Relaxed structures: Sb3Hf on amorphous ZrO2

The learned potential PET-MAD made the oxide and the electrode by melting and quenching. DFT then relaxed the atoms toward forces of 0.1 eV/Å.

A periodic stack of oxide and electrode (Hf11O84Sb33Zr42), relaxed in r2SCAN:
170
Lattice="10.5 0 0 0 10.5 0 0 0 27.3823" pbc="T T T"
Zr 6.522 8.289 0.127
Zr 7.911 1.59 0.359
Zr 4.019 10.387 0.355
Zr 3.732 3.266 0.55
O 7.573 3.602 0.824
O 6.919 10.33 0.884
O 1.911 2.539 1.131
O 5.873 6.512 1.122
O 9.886 2.222 1.214
O 10.342 4.748 1.16
Zr 9.76 6.716 1.195
O 4.74 8.738 1.264
O 2.228 10.333 1.42
O 8.144 8.175 1.499
O 4.631 1.519 1.62
O 2.15 7.377 1.72
O 3.988 4.732 1.898
O 10.422 10.148 1.993
Zr 4.076 6.991 2.253
Zr 8.846 3.659 2.448
O 7.802 1.562 2.521
O 8.412 5.702 2.477
Zr 8.349 9.895 2.48
Zr 1.065 1.569 2.652
Zr 1.421 8.766 3.002
O 10.201 7.499 3.155
Zr 5.739 1.211 3.44
O 3.45 8.535 3.588
O 6.67 9.878 3.643
O 10.344 2.854 3.708
O 5.91 3.229 3.749
O 2.606 2.701 3.778
Zr 4.025 4.251 3.927
O 5.126 6.176 3.994
O 1.533 0.142 4.119
O 2.572 5.726 4.06
Zr 8.854 6.42 4.322
O 9.206 9.994 4.42
O 8.366 4.271 4.499
O 4.172 0.679 4.748
O 7.562 7.612 5.232
O 1.314 8.388 5.293
O 6.785 1.298 5.428
Zr 3.536 9.295 5.416
O 10.27 5.75 5.563
Zr 7.43 9.875 5.642
Zr 2.74 2.046 5.72
Zr 6.863 3.393 5.731
Zr 10.16 3.522 5.685
O 4.303 3.348 5.76
Zr 1.82 6.142 5.775
Zr 5.633 6.869 5.808
Zr 0.175 10.162 5.876
O 5.499 9.02 6
O 0.587 1.662 6.058
O 1.659 4.062 6.107
O 3.595 7.203 6.156
O 6.331 5.175 6.486
O 2.519 0.024 6.814
O 8.562 3.104 6.75
O 8.994 9.902 6.912
Hf 2.834 0.001 8.798
Sb 3.39 2.978 8.923
Sb 4.843 8.144 8.885
Sb 1.867 6.126 9.051
Sb 0.539 8.702 9.284
Sb 5.463 0.925 9.625
Sb 8.33 5.647 9.882
Sb 1.026 1.898 10.027
Sb 7.171 9.113 10.313
Sb 8.316 2.686 10.896
Sb 3.85 6.815 11.154
Sb 0.299 5.529 11.379
Sb 5.632 3.52 11.709
Hf 9.403 8.07 11.671
Sb 2.128 9.187 11.699
Hf 3.446 1.529 11.799
Hf 0.304 2.839 12.674
Hf 8.006 5.167 12.704
Sb 6.475 7.734 12.747
Sb 9.447 0.222 12.83
Sb 5.426 0.297 13.397
Sb 2.882 3.973 13.485
Hf 7.524 2.259 13.81
Sb 2.062 1.231 14.443
Sb 9.454 7.253 14.422
Sb 6.057 4.726 14.688
Hf 7.633 9.541 14.856
Sb 9.555 3.903 15.007
Sb 3.112 6.766 15.428
Sb 1.077 8.855 15.39
Hf 4.534 2.466 15.558
Hf 9.903 0.982 15.767
Hf 1.669 3.591 16.266
Sb 5.179 10.275 16.306
Sb 7.292 1.867 16.727
Sb 7.308 7.116 16.704
Sb 4.147 4.332 17.781
Sb 4.65 7.797 17.786
Sb 8.42 9.51 17.873
Sb 10.238 4.96 18.203
Sb 0.652 8.869 18.21
Sb 3.266 1.724 18.328
Hf 2.173 6.364 18.325
Sb 0.321 1.988 18.355
O 2.332 6.413 20.296
O 5.035 3.47 20.929
O 3.88 9.224 20.856
O 1.54 3.427 21.043
O 9.71 6.484 21.038
O 8.436 2.165 21.076
O 7.6 8.628 21.136
Zr 0.729 5.313 21.303
Zr 7.936 0.004 21.441
O 10.108 0.069 21.387
O 6.097 0.866 21.506
Zr 10.427 2.209 21.595
Zr 3.455 7.497 21.707
Zr 6.747 3.221 21.885
Zr 4.305 0.176 22.18
Zr 3.477 3.741 22.173
Zr 8.274 7.058 22.244
O 3.09 1.727 22.318
O 4.641 6.012 22.281
O 7.334 5.102 22.449
O 9.962 3.994 22.492
O 2.106 5.39 22.787
O 1.878 8.141 22.752
Zr 0.496 9.675 22.998
O 9.585 8.309 23.243
O 5.25 3.667 23.445
O 4.468 8.832 23.39
O 0.092 1.399 23.516
O 7.899 10.403 23.49
O 6.687 7.618 23.552
O 7.665 2.54 23.725
O 2.371 10.274 23.807
O 5.088 0.812 24.069
Zr 5.743 5.935 24.062
O 2.813 3.407 24.229
O 8.965 6.191 24.178
Zr 8.915 4.202 24.314
Zr 6.262 9.456 24.504
Zr 2.545 1.511 24.802
O 3.754 6.5 24.811
Zr 2.896 8.401 24.794
Zr 2.062 5.283 24.919
Zr 9.055 0.908 24.968
Zr 5.831 2.544 25.058
O 1.239 7.199 25.142
O 10.436 9.735 25.059
O 7.019 4.531 25.171
O 0.211 4.547 25.365
Zr 9.543 7.732 25.366
O 7.795 8.81 25.784
O 7.045 1.158 25.89
O 9.143 2.748 25.98
O 6.03 6.769 25.999
O 1.077 1.501 26.169
O 5.135 9.373 26.174
O 3.921 1.621 26.344
O 2.528 9.614 26.39
O 5.284 3.769 26.706
O 2.378 4.297 26.739
O 8.565 6.328 26.942
O 9.274 0.317 26.968
Zr 0.455 3.36 27.115
Zr 6.753 5.234 27.172
O 10.472 8.171 27.278
Zr 0.66 10.08 27.27

A periodic stack of oxide and electrode (Hf11O84Sb33Zr42), relaxed in r2SCAN:
170
Lattice="10.5 0 0 0 10.5 0 0 0 27.2969" pbc="T T T"
Zr 8.161 9.012 0.026
O 3.83 2.65 0.052
Zr 6.484 5.969 0.134
Zr 1.441 5.179 0.232
Zr 3.801 7.914 0.317
O 4.56 9.772 0.304
O 0.542 0.198 0.402
Zr 7.663 2.233 0.379
O 9.027 3.828 0.361
Zr 1.861 1.852 0.573
O 8.322 0.366 0.917
O 5.816 1.339 1.075
O 4.651 6.087 1.06
O 1.959 7.094 1.077
O 6.656 8.104 1.075
O 6.472 3.959 1.181
O 8.088 6.108 1.522
O 2.191 3.783 1.648
Zr 4.74 3.126 1.804
O 9.312 8.644 1.829
O 3.24 0.902 1.927
O 0.249 5.451 2.027
Zr 9.765 0.278 2.286
Zr 8.935 4.449 2.337
Zr 5.026 10.331 2.34
O 0.735 1.613 2.414
O 4.097 8.387 2.383
O 8.517 2.353 2.578
Zr 0.649 7.487 2.659
Zr 7.68 7.654 2.902
O 0.883 9.463 3.137
Zr 4.218 6.503 3.156
O 4.065 4.417 3.318
O 6.835 9.677 3.328
O 6.222 6.322 3.369
O 5.144 2.018 3.509
Zr 2.122 0.55 3.599
Zr 1.654 4.253 3.645
O 2.125 6.445 3.814
O 9.552 7.037 3.89
O 10.255 3.778 3.967
O 2.387 2.427 4.202
O 3.91 10.203 4.2
O 7.81 4.428 4.283
O 9.228 0.472 4.385
Zr 8.686 2.597 4.738
Zr 4.221 3.015 5.084
O 7.446 7.789 5.064
O 4.521 6.533 5.181
Zr 7.442 9.861 5.251
Zr 6.449 5.683 5.388
O 2.708 4.411 5.553
O 1.732 0.223 5.684
O 7.358 1.401 6.009
O 5.717 3.961 5.988
Zr 9.395 7.192 6.027
O 0.653 6.376 6.092
Zr 2.636 6.339 6.174
Zr 3.652 9.984 6.209
O 9.955 2.24 6.275
O 9.207 9.227 6.286
O 5.733 9.95 6.327
Zr 10.424 0.397 6.408
O 2.842 8.281 6.505
O 4.267 1.592 6.618
O 7.97 5.986 6.843
Hf 6.026 1.228 7.479
Sb 4.737 6.119 8.497
Hf 7.574 6.292 8.84
Sb 7.688 3.391 9.125
Sb 6.928 9.43 9.12
Sb 10.385 7.092 9.194
Sb 0.499 9.893 9.216
Sb 3.608 9.627 9.288
Sb 4.413 1.767 10.406
Hf 7.198 1.223 10.909
Hf 5.447 4.489 10.938
Hf 4.937 7.674 10.975
Hf 8.915 8.745 11.083
Sb 9.675 3.323 11.378
Sb 2.776 5.416 11.499
Sb 7.451 6.317 11.808
Sb 9.938 0.651 12.3
Sb 2.498 8.052 12.657
Sb 2.817 1.028 12.797
Sb 6.356 9.255 12.868
Sb 7.238 3.103 13.002
Sb 10.197 7.16 13.219
Sb 4.56 4.635 13.929
Sb 1.968 3.444 14.247
Hf 7.843 0.48 14.485
Sb 4.803 0.613 14.979
Sb 3.996 7.301 15.13
Sb 0.115 0.698 15.556
Sb 9.399 8.565 15.597
Sb 9.305 3.56 15.709
Hf 6.395 3.061 15.783
Sb 7.121 5.878 15.884
Hf 6.418 8.638 16.018
Sb 2.986 2.055 16.709
Sb 2.246 6.303 17.265
Sb 7.372 0.722 17.4
Sb 4.801 3.718 18.132
Sb 0.044 3.544 18.287
Sb 10.116 0.704 18.369
Sb 4.915 9.464 18.436
Hf 7.696 3.773 18.543
Sb 7.824 6.683 18.501
Hf 4.843 6.551 18.622
Sb 2.328 8.511 19.034
Zr 5.908 1.08 20.254
O 7.29 2.825 20.263
O 7.543 0.137 20.602
O 4.854 6.231 20.587
O 2.486 4.446 21.064
O 7.224 7.881 21.258
O 4.589 2.309 21.366
O 0.742 6.666 21.444
O 10.406 2.764 21.504
Zr 4.35 4.349 21.513
Zr 5.124 8.121 21.556
O 5.028 10.155 21.623
O 9.075 4.929 21.701
O 10.493 9.764 21.676
Zr 8.473 9.512 21.942
Zr 8.373 3.007 22.006
Zr 0.747 4.74 21.992
Zr 1.44 8.369 22.106
O 6.527 4.499 22.45
Zr 7.751 6.248 22.537
O 2.377 10.349 22.477
Zr 0.654 1.133 22.655
O 8.928 1.076 22.76
O 3.415 7.729 22.76
Zr 4.041 0.987 23.016
O 2.361 2.302 23.046
O 9.088 7.74 23.079
O 6.24 1.737 23.271
O 5.968 7.304 23.325
O 4.154 4.596 23.539
O 7.419 9.674 23.643
O 1.76 5.391 23.69
O 0.33 3.412 24.003
O 8.072 3.167 24.077
O 1.079 7.924 24.132
O 8.702 5.537 24.334
Zr 5.901 3.626 24.351
O 0.347 0.382 24.456
Zr 7.724 1.051 24.531
Zr 2.916 6.886 24.596
O 4.705 10.19 24.623
O 4.164 2.378 24.745
Zr 2.38 3.618 24.658
Zr 9.697 7.168 24.936
Zr 6.082 8.623 24.877
Zr 9.532 3.841 25.463
O 6.41 4.864 25.828
O 6.41 2.167 25.936
O 4.843 7.32 25.919
O 7.623 7.487 25.945
Zr 1.11 9.86 25.921
O 8.937 1.891 26.045
O 2.83 5.369 26.039
O 2.499 8.32 26.087
O 6.967 10.142 26.083
O 10.476 5.712 26.21
O 2.594 0.739 26.264
O 9.889 8.716 26.267
Zr 4.711 0.99 26.4
O 1.161 3.303 26.475

A periodic stack of oxide and electrode (Hf11O84Sb33Zr42), relaxed in r2SCAN:
170
Lattice="10.5 0 0 0 10.5 0 0 0 27.3368" pbc="T T T"
O 4.496 2.169 0.062
O 2.437 0.264 0.427
Zr 6.774 5.309 0.4
Zr 3.748 6.962 0.422
Zr 8.602 8.837 0.416
Zr 9.707 3.807 0.546
O 4.752 8.802 0.64
O 8.412 2.04 0.711
O 0.937 2.504 0.71
O 1.922 7.962 0.965
O 10.343 10.216 1.135
Zr 6.376 1.847 1.206
O 0.556 4.974 1.303
O 7.165 7.619 1.311
O 5.1 5.879 1.519
O 9.726 7.624 1.587
O 6.206 3.738 1.738
O 2.999 3.76 1.653
O 7.713 10.073 1.821
O 8.275 5.132 1.92
O 5.085 0.585 2.092
Zr 1.873 9.627 2.126
Zr 0.988 6.588 2.382
Zr 5.872 9.088 2.421
Zr 9.293 0.963 2.521
O 9.719 2.998 2.678
O 3.164 6.659 2.679
Zr 1.419 3.029 2.833
Zr 4.126 4.744 3.029
O 0.995 0.883 3.123
Zr 8.297 7.009 3.068
O 7.349 1.776 3.187
O 3.772 9.321 3.253
Zr 7.597 3.85 3.445
O 1.723 4.863 3.641
O 1.332 8.444 3.63
O 6.311 7.618 3.745
O 3.442 2.599 3.769
O 10.15 6.473 3.893
Zr 4.259 0.817 4.234
O 5.693 4.111 4.183
O 6.204 10.142 4.363
O 7.869 5.545 4.527
O 9.296 0.637 4.559
Zr 3.242 7.605 4.633
O 8.62 8.419 4.561
O 0.934 2.803 4.991
O 3.783 5.525 4.977
O 2.678 0.267 5.288
Zr 0.785 0.826 5.303
Zr 7.379 1.159 5.284
O 8.018 3.116 5.398
O 5.42 1.849 5.598
Zr 1.577 4.784 5.695
Zr 10.087 7.47 5.702
Zr 6.708 8.394 5.693
O 1.684 6.93 5.772
O 4.723 8.189 5.82
Zr 4.794 3.85 6.08
O 10.172 5.336 6.35
O 0.313 9.383 6.441
Zr 8.126 4.975 6.469
O 8.147 7.073 6.654
O 2.922 3.931 6.819
O 7.239 10.206 6.791
O 6.202 4.776 7.038
Sb 0.774 1.891 8.282
Hf 0.946 9.539 8.282
Hf 6.831 10.47 8.742
Sb 8.364 2.669 8.791
Sb 4.677 1.988 8.928
Sb 5.631 7.789 8.96
Sb 1.047 6.731 9.121
Sb 3.67 9.785 9.17
Sb 9.122 8.909 9.736
Sb 3.079 4.683 9.849
Hf 0.067 3.989 10.346
Hf 2.335 1.799 10.714
Hf 9.646 1.015 10.867
Sb 6.937 4.163 11.377
Sb 6.577 7.168 11.637
Sb 6.961 0.27 11.781
Sb 0.089 6.484 11.798
Sb 3.766 8.32 12.293
Sb 1.093 10.236 12.522
Sb 2.806 5.533 12.576
Sb 9.392 3.337 12.813
Hf 9.012 8.739 12.783
Sb 3.965 1.792 13.205
Hf 6.814 2.554 13.843
Hf 5.392 9.932 14.23
Sb 5.672 5.045 14.562
Sb 8.249 0.243 14.817
Sb 7.109 7.586 14.863
Sb 0.587 8.421 15.101
Sb 3.497 7.826 15.225
Hf 2.475 0.208 15.26
Sb 2.754 3.535 15.456
Sb 0.321 1.995 15.684
Sb 7.412 3.815 16.663
Sb 5.052 0.785 16.763
Sb 7.542 7.149 17.623
Sb 8.154 10.097 17.697
Sb 10.309 7.825 17.786
Sb 2.433 4.992 18.094
Sb 2.951 9.615 18.051
Sb 10.375 3.112 18.221
Hf 2.968 2.162 18.266
Hf 0.422 0.301 18.472
Sb 5.239 4.05 18.496
O 0.522 0.228 20.432
O 2.908 2.106 20.418
O 7.775 5.152 20.616
O 0.415 4.193 20.793
O 4.006 8.978 20.771
O 1.626 7.349 21.004
Zr 2.849 0.106 21.071
Zr 5.88 5.232 21.058
O 3.708 5.342 21.148
Zr 2.291 3.895 21.192
O 5.689 7.193 21.328
O 7.366 0.012 21.468
O 8.299 2.412 21.541
Zr 9.173 4.315 21.679
Zr 9.505 0.716 21.793
Zr 3.447 7.264 21.829
Zr 5.851 9.207 21.836
O 4.84 0.61 22.001
Zr 6.567 1.721 22.465
O 5.904 3.73 22.454
O 9.67 6.144 22.537
Zr 0.36 7.706 22.472
O 9.656 9.336 22.566
O 2.043 9.656 22.616
O 0.336 1.892 22.697
O 2.131 4.108 23.2
O 4.476 8.47 23.321
O 2.087 7.172 23.536
O 6.964 8.695 23.54
O 8.298 0.803 23.841
O 9.185 3.94 23.767
O 4.59 5.899 23.764
Zr 0.594 3.11 24.27
O 7.136 5.821 24.296
O 6.292 2.197 24.405
Zr 2.696 9.139 24.502
Zr 8.687 9.269 24.478
Zr 5.756 4.197 24.599
O 9.988 7.677 24.557
Zr 5.78 7.388 24.699
Zr 9.222 5.796 24.77
Zr 2.74 5.627 24.853
O 0.694 5.039 25.137
O 4.068 10.342 25.219
O 3.904 3.908 25.287
O 1.082 9.924 25.366
O 1.81 2.151 25.614
Zr 7.83 1.723 25.743
O 3.496 7.563 25.676
O 9.796 2.489 25.959
O 7.683 8.162 25.965
O 9.055 10.402 26.222
O 6.814 3.622 26.403
O 5.542 6.199 26.387
Zr 0.551 0.77 26.713
O 8.785 5.3 26.713
O 6.463 0.629 26.824
O 2.749 5.381 26.911
Zr 4.371 0.144 27.085
Zr 2.878 3.255 27.051
